Relaxed structures: P-6m2 ZrTe(10-10) on Fm-3m TiC(100)

5 cells of ZrTe(10-10) on 8 of TiC(100), with [1-21-6] along [001]; the film is strained by +2.2% and −0.1% in the plane and −0.8% along its normal. The learned potential PET-MAD placed the film on the substrate, for up to three pairs of terminations. DFT then relaxed up to 6 Å on each side of the interface, with the rest of the substrate held and the rest of the film rigid, and the same atoms of each slab alone.

The interface (48 C, 20 Te, 48 Ti and 20 Zr atoms), relaxed in r2SCAN+rVV10:
136
Lattice="6.1178 6.1178 0 -6.1178 6.1178 0 0 0 38.4" pbc="T T F"
C -0.001 0 7.025
C -3.06 3.059 7.025
C -0.001 3.059 7.025
C 3.058 3.059 7.025
C -3.06 6.118 7.025
C -0.001 6.118 7.025
C 3.058 6.118 7.025
C -0.001 9.177 7.025
Ti -1.531 1.53 7.126
Ti 1.528 1.53 7.126
Ti -4.59 4.589 7.126
Ti -1.531 4.589 7.126
Ti 1.528 4.589 7.126
Ti 4.587 4.589 7.126
Ti -1.531 7.648 7.126
Ti 1.528 7.648 7.126
Ti -0.001 0.002 9.215
C 1.528 1.529 9.198
Ti -3.06 3.061 9.215
Ti -0.001 3.061 9.215
Ti 3.058 3.061 9.215
C -1.531 4.588 9.198
C 1.528 4.588 9.198
C 4.587 4.588 9.198
Ti -3.06 6.12 9.215
Ti -0.001 6.12 9.215
Ti 3.058 6.12 9.215
C -1.531 7.647 9.198
C 1.528 7.647 9.198
C 4.587 7.647 9.198
Ti -0.001 9.178 9.215
C 1.528 10.706 9.198
C 0 -0.001 11.352
Ti -1.53 1.532 11.36
Ti 1.528 1.532 11.36
C -3.059 3.058 11.352
C 0 3.058 11.352
C 3.059 3.058 11.352
Ti -4.589 4.591 11.36
Ti -1.53 4.591 11.36
Ti 1.528 4.591 11.36
Ti 4.587 4.591 11.36
C -3.059 6.117 11.352
C 0 6.117 11.352
C 3.058 6.117 11.352
Ti -1.53 7.65 11.36
Ti 1.528 7.649 11.36
C 0 9.176 11.352
Ti -0.001 0.001 13.512
C -1.528 1.53 13.517
C 1.529 1.533 13.52
Ti -3.06 3.06 13.507
Ti 0.003 3.059 13.513
Ti 3.058 3.06 13.515
C -4.591 4.59 13.517
C -1.529 4.591 13.517
C 1.531 4.589 13.521
C 4.587 4.587 13.521
Ti -3.059 6.123 13.512
Ti 0 6.119 13.512
Ti 3.058 6.115 13.513
C -1.532 7.649 13.52
C 1.529 7.646 13.517
Ti -0.005 9.178 13.512
Ti -1.526 1.528 15.649
Ti -1.528 4.593 15.647
Ti 1.527 7.644 15.648
Ti 1.525 10.709 15.648
C -0.001 0.001 15.68
Ti 1.533 1.536 15.668
C -3.059 3.06 15.659
C 0.004 3.065 15.678
C 3.058 3.06 15.691
Ti 1.535 4.585 15.668
Ti 4.583 4.584 15.669
C -3.065 6.123 15.677
C 0 6.119 15.677
C 3.064 6.114 15.679
Ti -1.535 7.653 15.666
C -0.005 9.173 15.678
Ti -3.059 3.06 17.707
Ti 0 6.12 17.746
Ti 0.001 0.001 17.752
C 1.515 1.534 17.846
C -1.522 1.552 17.807
Ti -0.012 3.071 17.763
Ti 3.058 3.059 17.813
C -1.551 4.599 17.803
C 1.532 4.606 17.848
Ti -3.068 6.108 17.757
Ti 3.068 6.13 17.763
C -1.535 7.633 17.844
C 1.551 7.64 17.803
Ti 0.01 9.166 17.761
C -1.515 10.701 17.849
C 1.522 10.684 17.805
Te 3.022 3.032 20.93
Te -0.641 4.192 20.942
Te 4.19 6.68 20.948
Te 0.56 7.983 20.939
Te -4.273 5.506 20.951
Zr 0.57 1.8 22.129
Zr 1.784 5.481 22.127
Zr -1.864 6.701 22.131
Zr -0.649 10.381 22.128
Zr 3.019 9.15 22.157
Te 1.184 3.641 24.286
Te -2.482 4.873 24.294
Te 6.078 6.091 24.289
Te 2.402 7.308 24.293
Te -1.263 8.541 24.287
Zr -1.264 2.418 25.342
Zr 3.631 4.866 25.344
Zr -0.04 6.09 25.346
Zr -3.71 7.315 25.344
Zr 1.185 9.763 25.342
Te 3.018 3.032 27.529
Te -0.653 4.256 27.529
Te -4.324 5.479 27.529
Te 4.241 6.703 27.529
Te 0.571 7.926 27.529
Zr 0.57 1.809 28.615
Zr 1.793 5.479 28.615
Zr -1.877 6.703 28.615
Zr 3.017 9.15 28.615
Zr -0.654 10.374 28.615
Te 1.173 3.648 30.829
Te -2.497 4.871 30.829
Te 6.068 6.095 30.829
Te 2.397 7.318 30.829
Te -1.274 8.542 30.829
Zr -1.276 2.424 31.478
Zr 3.619 4.871 31.478
Zr -0.052 6.095 31.478
Zr -3.723 7.319 31.478
Zr 1.172 9.766 31.478

The strained slab of P-6m2 ZrTe(10-10) alone (20 Te and 20 Zr atoms), relaxed in r2SCAN+rVV10:
40
Lattice="6.1178 6.1178 0 -6.1178 6.1178 0 0 0 24" pbc="T T F"
Te 3.019 3.032 6.74
Te -0.652 4.256 6.74
Te -4.322 5.479 6.74
Te 4.242 6.703 6.74
Te 0.572 7.927 6.739
Zr 0.572 1.808 7.941
Zr 1.795 5.479 7.94
Zr -1.875 6.703 7.941
Zr 3.019 9.15 7.94
Zr -0.651 10.373 7.941
Te 1.185 3.643 10.103
Te -2.486 4.867 10.103
Te 6.079 6.09 10.103
Te 2.408 7.314 10.103
Te -1.262 8.537 10.103
Zr -1.262 2.419 11.161
Zr 3.632 4.867 11.161
Zr -0.039 6.09 11.161
Zr -3.709 7.314 11.161
Zr 1.185 9.761 11.161
Te 3.02 3.031 13.35
Te -0.651 4.255 13.35
Te -4.322 5.478 13.35
Te 4.244 6.702 13.35
Te 0.573 7.925 13.35
Zr 0.572 1.808 14.436
Zr 1.796 5.478 14.436
Zr -1.875 6.702 14.436
Zr 3.019 9.149 14.436
Zr -0.652 10.373 14.436
Te 1.176 3.647 16.65
Te -2.495 4.87 16.65
Te 6.07 6.094 16.65
Te 2.399 7.317 16.65
Te -1.272 8.541 16.65
Zr -1.273 2.423 17.298
Zr 3.621 4.87 17.298
Zr -0.05 6.094 17.298
Zr -3.72 7.317 17.298
Zr 1.174 9.764 17.298
